Relaxed structures from a DFT study of an adlayer of Me-amd on Ni(111)

They can include metastable forms and reference structures, such as a clean host or a free molecule. Learned potentials proposed many of the starting structures, and made any amorphous part.

A slab (C16H36N8Ni100, net moment 63.4 μB), relaxed in rev-vdW-DF2 with the first 50 atoms held:
160
Lattice="12.3637 0 0 -6.1818 10.7072 0 0 0 25" pbc="T T F"
Ni 0 0 6
Ni 2.473 0 6
Ni 4.946 0 6
Ni 7.418 0 6
Ni 9.891 0 6
Ni -1.236 2.141 6
Ni 1.236 2.141 6
Ni 3.709 2.141 6
Ni 6.182 2.141 6
Ni 8.655 2.141 6
Ni -2.473 4.283 6
Ni 0 4.283 6
Ni 2.473 4.283 6
Ni 4.946 4.283 6
Ni 7.418 4.283 6
Ni -3.709 6.424 6
Ni -1.236 6.424 6
Ni 1.236 6.424 6
Ni 3.709 6.424 6
Ni 6.182 6.424 6
Ni -4.946 8.566 6
Ni -2.473 8.566 6
Ni 0 8.566 6
Ni 2.473 8.566 6
Ni 4.946 8.566 6
Ni 0 1.428 8.019
Ni 2.473 1.428 8.019
Ni 4.946 1.428 8.019
Ni 7.418 1.428 8.019
Ni 9.891 1.428 8.019
Ni -1.236 3.569 8.019
Ni 1.236 3.569 8.019
Ni 3.709 3.569 8.019
Ni 6.182 3.569 8.019
Ni 8.655 3.569 8.019
Ni -2.473 5.71 8.019
Ni 0 5.71 8.019
Ni 2.473 5.71 8.019
Ni 4.946 5.71 8.019
Ni 7.418 5.71 8.019
Ni -3.709 7.852 8.019
Ni -1.236 7.852 8.019
Ni 1.236 7.852 8.019
Ni 3.709 7.852 8.019
Ni 6.182 7.852 8.019
Ni -4.946 9.993 8.019
Ni -2.473 9.993 8.019
Ni 0 9.993 8.019
Ni 2.473 9.993 8.019
Ni 4.946 9.993 8.019
Ni 1.222 0.702 10.043
Ni 3.709 0.72 10.008
Ni 6.183 0.733 10.041
Ni 8.659 0.713 9.999
Ni -0.013 2.842 10.039
Ni 7.405 2.848 10.036
Ni 9.906 2.846 10.037
Ni 2.466 2.854 10.018
Ni -1.239 5 10.001
Ni 1.241 5.017 10.04
Ni 3.72 4.991 10.041
Ni 6.159 4.987 10.039
Ni 8.643 5.012 10.038
Ni 0.008 7.129 10.031
Ni 4.945 7.144 10.008
Ni 7.429 7.128 10.037
Ni -3.689 9.269 10.042
Ni -1.245 9.271 10.038
Ni 1.248 9.27 10.035
Ni 3.691 9.27 10.044
Ni 6.183 9.3 10.046
Ni 11.141 0.717 10.064
Ni 4.954 2.862 10.072
Ni -2.488 7.143 10.062
Ni 2.457 7.144 10.064
Ni 2.487 0.008 11.988
Ni 4.943 0.017 11.98
Ni 9.881 0.006 11.976
Ni 1.25 2.148 12.009
Ni 3.685 2.131 12.008
Ni 8.651 2.137 11.975
Ni -0.009 4.27 11.971
Ni 2.459 4.27 11.99
Ni 7.414 4.272 11.977
Ni 9.881 4.289 11.971
Ni -1.242 6.411 11.977
Ni 3.711 6.436 11.979
Ni 6.166 6.433 11.988
Ni 0.002 8.576 11.97
Ni 4.952 8.56 11.993
Ni 7.408 8.557 11.978
Ni 1.243 10.702 11.977
Ni 6.191 2.132 12.2
Ni 11.114 2.156 12.188
Ni 4.924 4.296 12.186
Ni 1.212 6.412 12.172
Ni 8.633 6.407 12.194
Ni -2.462 8.567 12.178
Ni 2.478 8.574 12.209
Ni -6.166 10.703 12.193
N 0.059 0.15 14.108
N 11.132 2.073 14.107
N 6.167 2.26 14.12
N 4.867 4.178 14.1
N -3.68 6.488 14.114
N 1.092 6.548 14.083
N -2.333 8.37 14.089
N 2.41 8.453 14.13
H -0.831 9.812 14.126
H 7.599 0.748 14.229
H -2.205 3.923 14.206
H 0.181 4.669 14.161
H 7.637 4.681 14.246
H 3.943 6.055 14.201
H -4.733 9.304 14.178
H 3.801 10.003 14.247
C -0.613 1.094 14.773
C 5.448 3.181 14.771
C 0.33 5.546 14.814
C -3.033 7.457 14.768
C 1.688 7.527 14.769
C -1.557 9.36 14.824
C 6.94 1.31 14.91
C 10.405 3.078 14.872
C 4.137 5.189 14.855
C 7.905 5.532 14.891
C 3.21 9.373 14.928
C -5.39 9.853 14.869
H -0.674 5.911 15.107
H 3.156 4.82 15.21
H -2.184 10.185 15.217
H 9.449 2.691 15.269
H 6.959 5.972 15.261
H 6.303 9.108 15.343
H 6.31 0.576 15.445
H 3.923 8.836 15.585
H 2.601 10.046 15.56
H -4.746 10.301 15.648
H 7.582 1.814 15.657
H -1.369 3.483 15.714
H 0.856 5.182 15.718
H 4.713 5.562 15.725
H -0.977 8.919 15.655
H 8.468 5.13 15.754
C 11.671 1.054 16.284
C 5.304 3.099 16.275
C -3.129 7.521 16.278
C 1.566 7.57 16.277
H 10.68 1.377 16.63
H 5.39 2.064 16.626
H 4.331 3.488 16.599
H 0.588 7.201 16.607
H -4.163 7.336 16.601
H 11.854 0.048 16.672
H 0.052 1.732 16.736
H -2.822 8.496 16.667
H 1.694 8.588 16.662
H 6.086 3.69 16.783
H -2.499 6.749 16.753
H 2.337 6.937 16.751

A slab (C16H36N8Ni100, net moment 63.6 μB), relaxed in rev-vdW-DF2 with the first 50 atoms held:
160
Lattice="12.3637 0 0 -6.1818 10.7072 0 0 0 25" pbc="T T F"
Ni 0 0 6
Ni 2.473 0 6
Ni 4.946 0 6
Ni 7.418 0 6
Ni 9.891 0 6
Ni -1.236 2.141 6
Ni 1.236 2.141 6
Ni 3.709 2.141 6
Ni 6.182 2.141 6
Ni 8.655 2.141 6
Ni -2.473 4.283 6
Ni 0 4.283 6
Ni 2.473 4.283 6
Ni 4.946 4.283 6
Ni 7.418 4.283 6
Ni -3.709 6.424 6
Ni -1.236 6.424 6
Ni 1.236 6.424 6
Ni 3.709 6.424 6
Ni 6.182 6.424 6
Ni -4.946 8.566 6
Ni -2.473 8.566 6
Ni 0 8.566 6
Ni 2.473 8.566 6
Ni 4.946 8.566 6
Ni 0 1.428 8.019
Ni 2.473 1.428 8.019
Ni 4.946 1.428 8.019
Ni 7.418 1.428 8.019
Ni 9.891 1.428 8.019
Ni -1.236 3.569 8.019
Ni 1.236 3.569 8.019
Ni 3.709 3.569 8.019
Ni 6.182 3.569 8.019
Ni 8.655 3.569 8.019
Ni -2.473 5.71 8.019
Ni 0 5.71 8.019
Ni 2.473 5.71 8.019
Ni 4.946 5.71 8.019
Ni 7.418 5.71 8.019
Ni -3.709 7.852 8.019
Ni -1.236 7.852 8.019
Ni 1.236 7.852 8.019
Ni 3.709 7.852 8.019
Ni 6.182 7.852 8.019
Ni -4.946 9.993 8.019
Ni -2.473 9.993 8.019
Ni 0 9.993 8.019
Ni 2.473 9.993 8.019
Ni 4.946 9.993 8.019
Ni 3.704 0.707 10.022
Ni 8.644 0.711 10.021
Ni 11.127 0.703 10.038
Ni 2.462 2.848 10.038
Ni 4.967 2.832 10.041
Ni 0.028 2.856 10.041
Ni 7.412 2.854 10.02
Ni 9.906 2.88 10.027
Ni -1.241 4.987 10.037
Ni 1.241 5.031 10.047
Ni 3.718 5.001 10.029
Ni 6.192 4.992 9.998
Ni -2.485 7.124 10.033
Ni 0.007 7.137 10.023
Ni 4.938 7.129 10.025
Ni 7.437 7.131 10.03
Ni -3.724 9.284 9.993
Ni -1.247 9.294 10.016
Ni 3.677 9.261 10.046
Ni 6.164 9.298 10.041
Ni 1.207 0.726 10.057
Ni 6.174 0.706 10.069
Ni 8.674 5.001 10.073
Ni 2.478 7.138 10.082
Ni 1.249 9.303 10.077
Ni 8.705 2.172 11.938
Ni -0.069 8.584 11.945
Ni -1.23 2.136 11.967
Ni 3.717 2.151 11.979
Ni 4.978 4.244 11.978
Ni 0.025 4.301 11.993
Ni 2.485 4.285 11.979
Ni 7.413 4.283 11.991
Ni -1.231 6.431 11.985
Ni 6.198 6.415 11.958
Ni -2.515 8.548 11.961
Ni 4.928 8.547 11.981
Ni 7.391 8.57 11.974
Ni -3.752 10.693 11.96
Ni 3.68 10.687 11.985
Ni 6.214 2.138 12.148
Ni 3.78 6.372 12.139
Ni -1.326 10.689 12.117
Ni 7.399 0.037 12.151
Ni 1.25 2.144 12.196
Ni -2.44 4.296 12.195
Ni 1.231 6.448 12.156
Ni 8.638 6.44 12.2
Ni 2.439 8.549 12.188
Ni 6.14 10.692 12.206
N 6.875 1.149 13.84
H 8.83 1.96 13.899
N 1.742 7.487 13.858
H 0.001 8.697 13.928
N 4.828 0.104 14.033
N -0.053 0.111 14.131
N 1.35 1.959 14.116
N -2.375 4.469 14.113
N 3.724 6.315 14.058
N 8.649 6.36 14.125
H -1.324 2.669 14.233
H 2.85 3.406 14.153
H 5.611 5.433 14.225
H 7.209 7.869 14.219
H 4.963 9.082 14.249
H -3.191 9.834 14.157
C 5.843 0.701 14.621
C 7.987 1.751 14.586
C 2.669 6.844 14.639
C 0.636 8.098 14.609
C 0.62 1.063 14.788
C -2.977 5.459 14.778
C -2.424 10.238 14.837
C 2.156 2.919 14.859
C -1.573 3.525 14.878
C 4.746 5.66 14.868
C 7.88 7.324 14.903
C 5.309 9.895 14.909
H 7.712 2.713 15.056
H -0.023 7.343 15.077
H -0.614 3.965 15.213
H 1.548 3.722 15.323
H 4.391 4.702 15.291
H 4.401 10.381 15.318
H 8.39 1.063 15.352
H -3.85 8.073 15.41
H 1.003 8.8 15.381
H 3.267 0.275 15.486
H -2.055 9.405 15.465
H 2.772 2.445 15.648
H 5.092 6.306 15.694
H 7.249 6.836 15.667
H 5.866 9.435 15.747
H 10.258 3.135 15.766
C 5.897 0.906 16.113
C 2.455 6.753 16.129
C 0.519 1.119 16.297
H 6.078 1.967 16.348
C -2.806 5.552 16.28
H 1.423 6.449 16.355
H 6.725 0.334 16.561
H 4.969 0.598 16.603
H -0.531 1.028 16.612
H -1.765 5.34 16.564
H 3.132 6.03 16.593
H 2.615 7.732 16.611
H 0.913 2.055 16.705
H -3.067 6.544 16.661
H 1.067 0.283 16.765
H 8.924 4.813 16.801

A slab (C16H36N8Ni100, net moment 63.6 μB), relaxed in rev-vdW-DF2 with the first 50 atoms held:
160
Lattice="12.3637 0 0 -6.1818 10.7072 0 0 0 25" pbc="T T F"
Ni 0 0 6
Ni 2.473 0 6
Ni 4.946 0 6
Ni 7.418 0 6
Ni 9.891 0 6
Ni -1.236 2.141 6
Ni 1.236 2.141 6
Ni 3.709 2.141 6
Ni 6.182 2.141 6
Ni 8.655 2.141 6
Ni -2.473 4.283 6
Ni 0 4.283 6
Ni 2.473 4.283 6
Ni 4.946 4.283 6
Ni 7.418 4.283 6
Ni -3.709 6.424 6
Ni -1.236 6.424 6
Ni 1.236 6.424 6
Ni 3.709 6.424 6
Ni 6.182 6.424 6
Ni -4.946 8.566 6
Ni -2.473 8.566 6
Ni 0 8.566 6
Ni 2.473 8.566 6
Ni 4.946 8.566 6
Ni 0 1.428 8.019
Ni 2.473 1.428 8.019
Ni 4.946 1.428 8.019
Ni 7.418 1.428 8.019
Ni 9.891 1.428 8.019
Ni -1.236 3.569 8.019
Ni 1.236 3.569 8.019
Ni 3.709 3.569 8.019
Ni 6.182 3.569 8.019
Ni 8.655 3.569 8.019
Ni -2.473 5.71 8.019
Ni 0 5.71 8.019
Ni 2.473 5.71 8.019
Ni 4.946 5.71 8.019
Ni 7.418 5.71 8.019
Ni -3.709 7.852 8.019
Ni -1.236 7.852 8.019
Ni 1.236 7.852 8.019
Ni 3.709 7.852 8.019
Ni 6.182 7.852 8.019
Ni -4.946 9.993 8.019
Ni -2.473 9.993 8.019
Ni 0 9.993 8.019
Ni 2.473 9.993 8.019
Ni 4.946 9.993 8.019
Ni 3.704 0.707 10.022
Ni 8.644 0.711 10.021
Ni 11.127 0.703 10.038
Ni 2.462 2.848 10.038
Ni 4.967 2.832 10.041
Ni 0.028 2.856 10.041
Ni 7.412 2.854 10.02
Ni 9.906 2.88 10.026
Ni -1.241 4.987 10.037
Ni 1.241 5.031 10.047
Ni 3.718 5.001 10.028
Ni 6.193 4.992 9.998
Ni -2.485 7.124 10.033
Ni 0.007 7.137 10.023
Ni 4.938 7.129 10.025
Ni 7.437 7.131 10.03
Ni -3.724 9.284 9.993
Ni -1.247 9.294 10.016
Ni 3.677 9.261 10.046
Ni 6.164 9.298 10.041
Ni 1.207 0.726 10.057
Ni 6.174 0.706 10.07
Ni 8.675 5.001 10.073
Ni 2.479 7.138 10.082
Ni 1.249 9.303 10.077
Ni 8.705 2.172 11.938
Ni -0.068 8.585 11.945
Ni -1.229 2.136 11.967
Ni 3.717 2.151 11.979
Ni 4.979 4.244 11.978
Ni 0.025 4.301 11.993
Ni 2.485 4.285 11.979
Ni 7.413 4.283 11.991
Ni -1.231 6.431 11.985
Ni 6.199 6.415 11.958
Ni -2.515 8.548 11.961
Ni 4.928 8.547 11.982
Ni 7.391 8.57 11.974
Ni -3.752 10.693 11.959
Ni 3.68 10.687 11.986
Ni 6.213 2.138 12.148
Ni 3.78 6.372 12.139
Ni -1.325 10.689 12.117
Ni 7.4 0.037 12.151
Ni 1.25 2.144 12.196
Ni -2.439 4.296 12.195
Ni 1.231 6.448 12.156
Ni 8.638 6.44 12.2
Ni 2.439 8.549 12.188
Ni 6.14 10.692 12.206
N 6.875 1.152 13.84
H 8.823 1.98 13.898
N 1.742 7.487 13.858
H -0.001 8.693 13.928
N 4.828 0.105 14.033
N -0.052 0.112 14.131
N 1.351 1.959 14.116
N -2.373 4.468 14.113
N 3.725 6.314 14.058
N 8.65 6.359 14.125
H -1.323 2.667 14.232
H 2.849 3.409 14.152
H 5.61 5.429 14.224
H 7.207 7.865 14.22
H 4.958 9.086 14.249
H -3.196 9.843 14.156
C 5.843 0.7 14.621
C 7.984 1.756 14.586
C 2.67 6.844 14.639
C 0.637 8.097 14.609
C 0.622 1.062 14.788
C -2.976 5.458 14.778
C -2.424 10.238 14.836
C 2.159 2.918 14.859
C -1.571 3.524 14.877
C 4.747 5.659 14.868
C 7.88 7.322 14.903
C 5.309 9.896 14.909
H 7.703 2.711 15.066
H -0.021 7.342 15.079
H -0.611 3.964 15.211
H 8.398 1.064 15.344
H 1.551 3.717 15.33
H 4.39 4.702 15.293
H 4.403 10.385 15.323
H -3.85 8.072 15.409
H 1.003 8.801 15.38
H 3.274 0.273 15.493
H -2.057 9.398 15.457
H 2.78 2.443 15.643
H 5.095 6.306 15.692
H 7.251 6.833 15.669
H 5.866 9.432 15.745
H 10.261 3.135 15.767
C 5.899 0.904 16.113
C 2.456 6.754 16.129
C 0.523 1.116 16.298
H 6.053 1.968 16.349
C -2.804 5.55 16.28
H 1.426 6.444 16.356
H 6.745 0.354 16.556
H 4.983 0.57 16.608
H -0.527 1.033 16.613
H -1.763 5.339 16.563
H 3.138 6.037 16.595
H 2.61 7.736 16.609
H 0.926 2.047 16.707
H -3.066 6.542 16.661
H 1.064 0.274 16.762
H 8.927 4.811 16.801

A slab (C16H36N8Ni100, net moment 63.5 μB), relaxed in rev-vdW-DF2 with the first 50 atoms held:
160
Lattice="12.3637 0 0 -6.1818 10.7072 0 0 0 25" pbc="T T F"
Ni 0 0 6
Ni 2.473 0 6
Ni 4.946 0 6
Ni 7.418 0 6
Ni 9.891 0 6
Ni -1.236 2.141 6
Ni 1.236 2.141 6
Ni 3.709 2.141 6
Ni 6.182 2.141 6
Ni 8.655 2.141 6
Ni -2.473 4.283 6
Ni 0 4.283 6
Ni 2.473 4.283 6
Ni 4.946 4.283 6
Ni 7.418 4.283 6
Ni -3.709 6.424 6
Ni -1.236 6.424 6
Ni 1.236 6.424 6
Ni 3.709 6.424 6
Ni 6.182 6.424 6
Ni -4.946 8.566 6
Ni -2.473 8.566 6
Ni 0 8.566 6
Ni 2.473 8.566 6
Ni 4.946 8.566 6
Ni 0 1.428 8.019
Ni 2.473 1.428 8.019
Ni 4.946 1.428 8.019
Ni 7.418 1.428 8.019
Ni 9.891 1.428 8.019
Ni -1.236 3.569 8.019
Ni 1.236 3.569 8.019
Ni 3.709 3.569 8.019
Ni 6.182 3.569 8.019
Ni 8.655 3.569 8.019
Ni -2.473 5.71 8.019
Ni 0 5.71 8.019
Ni 2.473 5.71 8.019
Ni 4.946 5.71 8.019
Ni 7.418 5.71 8.019
Ni -3.709 7.852 8.019
Ni -1.236 7.852 8.019
Ni 1.236 7.852 8.019
Ni 3.709 7.852 8.019
Ni 6.182 7.852 8.019
Ni -4.946 9.993 8.019
Ni -2.473 9.993 8.019
Ni 0 9.993 8.019
Ni 2.473 9.993 8.019
Ni 4.946 9.993 8.019
Ni 1.242 0.691 10.041
Ni 6.169 0.711 10.038
Ni 8.661 0.72 10.029
Ni 11.115 0.713 10.026
Ni 2.468 2.842 9.993
Ni 0.002 2.877 10.03
Ni 4.936 2.856 10.022
Ni 7.409 2.887 10.04
Ni 9.891 2.869 9.998
Ni 1.217 4.994 10.033
Ni 3.716 4.983 10.016
Ni 8.65 4.994 10.021
Ni -2.446 7.141 10.027
Ni -0.012 7.141 10.037
Ni 2.474 7.146 10.023
Ni 7.409 7.132 10.021
Ni -3.72 9.286 10.038
Ni -1.223 9.305 10.041
Ni 1.267 9.268 10.047
Ni 6.149 9.261 10.046
Ni 3.704 0.684 10.058
Ni -1.223 5.013 10.073
Ni 6.17 4.995 10.07
Ni 4.97 7.138 10.077
Ni 3.711 9.286 10.081
Ni 3.687 6.362 11.945
Ni -3.662 6.459 11.938
Ni 7.423 0.017 11.979
Ni 12.335 0.001 11.982
Ni 1.225 2.122 11.974
Ni 3.672 2.116 11.96
Ni -1.239 2.167 11.958
Ni 6.191 2.15 11.979
Ni 8.634 2.195 11.977
Ni 2.433 4.261 11.961
Ni 9.886 4.284 11.991
Ni 1.242 6.432 11.985
Ni -2.478 8.581 11.967
Ni 0.025 8.584 11.993
Ni 7.382 8.556 11.985
Ni 9.879 0.093 12.139
Ni 4.882 4.22 12.118
Ni 7.429 4.318 12.149
Ni 6.201 6.394 12.15
Ni 4.952 0.016 12.196
Ni 0.003 4.267 12.2
Ni -1.212 6.452 12.194
Ni 2.488 8.555 12.153
Ni 4.911 8.55 12.187
Ni -3.748 10.683 12.205
N 6.907 5.376 13.841
H 3.822 6.365 13.928
H -3.775 6.661 13.9
N 3.643 8.477 13.858
N 4.972 4.134 14.035
N 9.798 0.072 14.057
N 4.839 0.2 14.115
N -0.067 4.315 14.125
N -1.025 6.425 14.112
N -3.644 10.61 14.131
H 6.838 0.791 14.153
H 9.974 2.148 14.224
H 0.502 2.308 14.221
H 3.206 3.034 14.158
H -2.055 8.238 14.23
H -5.731 10.461 14.247
C 5.999 4.71 14.622
C 7.986 6.035 14.587
C 3.619 7.214 14.609
C 3.547 9.601 14.638
C 3.698 0.013 14.788
C 3.938 3.499 14.838
C -0.473 5.406 14.777
C 6.072 0.423 14.858
C 9.741 1.284 14.867
C 0.378 3.165 14.903
C -1.44 7.592 14.876
C -4.854 10.359 14.907
H 8.68 5.314 15.056
H 2.635 7.019 15.074
H -0.579 8.201 15.212
H 8.734 1.454 15.291
H -4.883 9.329 15.319
H 0.289 10.202 15.316
H 1.349 3.333 15.403
H 7.593 6.729 15.353
H 4.408 7.181 15.383
H 4.334 2.703 15.491
H 3.4 4.238 15.462
H 1.205 0.365 15.744
H 5.965 1.188 15.652
H 10.474 1.262 15.692
H -0.357 2.873 15.674
H -2.046 7.327 15.763
C 6.205 4.652 16.114
C 3.356 9.461 16.127
H 7.212 4.274 16.347
C -0.305 5.509 16.279
C -2.485 10.604 16.297
H 2.574 8.721 16.351
H 5.471 4.007 16.604
H 6.13 5.656 16.563
H 0.028 6.516 16.563
H 4.282 9.108 16.612
H -3.09 9.742 16.612
H 3.069 10.409 16.591
H 0.427 4.789 16.658
H -1.477 10.476 16.704
H 3.249 0.79 16.765
H -1.26 5.325 16.801

A slab (C20H45N10Ni100, net moment 63.6 μB), relaxed in rev-vdW-DF2 with the first 50 atoms held:
175
Lattice="12.3637 0 0 -6.1818 10.7072 0 0 0 25" pbc="T T F"
Ni 0 0 6
Ni 2.473 0 6
Ni 4.946 0 6
Ni 7.418 0 6
Ni 9.891 0 6
Ni -1.236 2.141 6
Ni 1.236 2.141 6
Ni 3.709 2.141 6
Ni 6.182 2.141 6
Ni 8.655 2.141 6
Ni -2.473 4.283 6
Ni 0 4.283 6
Ni 2.473 4.283 6
Ni 4.946 4.283 6
Ni 7.418 4.283 6
Ni -3.709 6.424 6
Ni -1.236 6.424 6
Ni 1.236 6.424 6
Ni 3.709 6.424 6
Ni 6.182 6.424 6
Ni -4.946 8.566 6
Ni -2.473 8.566 6
Ni 0 8.566 6
Ni 2.473 8.566 6
Ni 4.946 8.566 6
Ni 0 1.428 8.019
Ni 2.473 1.428 8.019
Ni 4.946 1.428 8.019
Ni 7.418 1.428 8.019
Ni 9.891 1.428 8.019
Ni -1.236 3.569 8.019
Ni 1.236 3.569 8.019
Ni 3.709 3.569 8.019
Ni 6.182 3.569 8.019
Ni 8.655 3.569 8.019
Ni -2.473 5.71 8.019
Ni 0 5.71 8.019
Ni 2.473 5.71 8.019
Ni 4.946 5.71 8.019
Ni 7.418 5.71 8.019
Ni -3.709 7.852 8.019
Ni -1.236 7.852 8.019
Ni 1.236 7.852 8.019
Ni 3.709 7.852 8.019
Ni 6.182 7.852 8.019
Ni -4.946 9.993 8.019
Ni -2.473 9.993 8.019
Ni 0 9.993 8.019
Ni 2.473 9.993 8.019
Ni 4.946 9.993 8.019
Ni 1.218 0.703 10.019
Ni 6.172 0.706 10.018
Ni 8.674 0.71 10.014
Ni -0.011 2.848 10.024
Ni 2.483 2.849 10.037
Ni 4.923 2.841 10.027
Ni 7.417 2.876 10.038
Ni 9.908 2.851 10.028
Ni -1.242 4.998 9.994
Ni 1.238 5.013 10.024
Ni 3.719 5.014 10.014
Ni 6.2 4.99 10.033
Ni -2.498 7.133 10.038
Ni 0.008 7.13 10.025
Ni 7.422 7.136 10.034
Ni -3.72 9.283 9.995
Ni -1.239 9.301 10.032
Ni 1.247 9.27 9.991
Ni 3.722 0.722 10.057
Ni 11.118 0.715 10.111
Ni 8.634 5.008 10.069
Ni 2.475 7.127 10.064
Ni 4.927 7.154 10.104
Ni 3.722 9.276 10.064
Ni 6.148 9.295 10.104
Ni 4.966 4.246 11.948
Ni 1.225 10.698 11.936
Ni 6.191 2.123 11.962
Ni 8.655 2.144 11.956
Ni 1.24 2.16 11.963
Ni -2.467 4.305 11.966
Ni 0.004 4.303 11.968
Ni 2.467 4.281 11.963
Ni -1.254 6.431 11.966
Ni 6.203 6.414 11.978
Ni -4.929 8.558 11.978
Ni -2.468 8.577 11.972
Ni -0.007 8.567 11.957
Ni 2.45 8.554 11.991
Ni -3.694 10.692 11.954
Ni 3.684 10.68 12.118
Ni 0.044 0.05 12.173
Ni 3.693 2.132 12.195
Ni -1.235 2.207 12.165
Ni 7.432 4.256 12.23
Ni -3.701 6.442 12.229
Ni 1.191 6.436 12.163
Ni 3.698 6.37 12.16
Ni -1.213 10.694 12.197
Ni 4.969 8.531 12.272
N 3.46 5.796 13.998
N 3.33 10.429 13.982
N 5.04 0.14 14.125
N 0.309 0.432 14.057
H 8.909 1.7 14.114
N 3.578 1.935 14.117
N -1.003 2.332 14.075
H 4.601 4.034 14.101
N 1.252 6.417 14.083
H 1.978 3.29 14.19
H -1.885 4.226 14.175
N 7.555 4.29 14.174
N 8.628 6.347 14.164
H -0.74 6.978 14.194
N 4.77 8.643 14.208
H 0.196 9.25 14.244
H 6.511 2.482 14.276
H 5.522 5.532 14.265
H -2.817 8.217 14.277
H -5.031 9.25 14.288
H 7.61 0.55 14.447
H -3.879 10.578 14.422
C 4.576 5.056 14.536
C 8.684 0.733 14.598
H 6.342 7.339 14.614
C -0.338 1.377 14.737
C 2.356 6.021 14.715
C 3.877 9.479 14.737
C -4.906 10.265 14.685
C 4.304 1.035 14.788
C 8.101 5.314 14.832
C 2.604 2.703 14.885
C -1.585 3.411 14.856
C 0.059 6.646 14.873
C -0.461 9.832 14.911
C 6.948 3.223 14.962
C -3.192 7.439 14.96
C 5.537 7.85 15.155
H 9.881 3.106 15.425
H -0.291 5.73 15.38
H -1.176 9.136 15.38
H 1.941 2.042 15.458
H 7.681 2.703 15.602
H 3.074 3.402 15.593
H 6.142 3.581 15.624
H -0.862 3.834 15.578
H 4.558 4.933 15.633
H -2.356 7.116 15.605
H 0.196 7.425 15.644
H -3.949 7.903 15.618
H 8.877 0.858 15.679
H 4.933 7.089 15.671
H 0.168 10.249 15.719
H -4.97 10.216 15.787
H 5.997 8.479 15.938
C 2.294 5.852 16.217
C 3.462 9.342 16.19
C 4.302 0.996 16.301
C -0.378 1.405 16.251
C 8.133 5.347 16.346
H 2.387 9.537 16.299
H 1.623 5.021 16.492
H 10.952 1.577 16.588
H 3.661 8.332 16.561
H 3.871 0.049 16.668
H -0.026 0.471 16.701
H 5.333 1.045 16.684
H 3.739 1.821 16.745
H 0.226 2.228 16.666
H 9.158 5.522 16.707
H 3.27 5.667 16.675
H 7.516 6.179 16.726
H 1.875 6.759 16.677
H 7.768 4.423 16.799
H 3.997 10.044 16.849
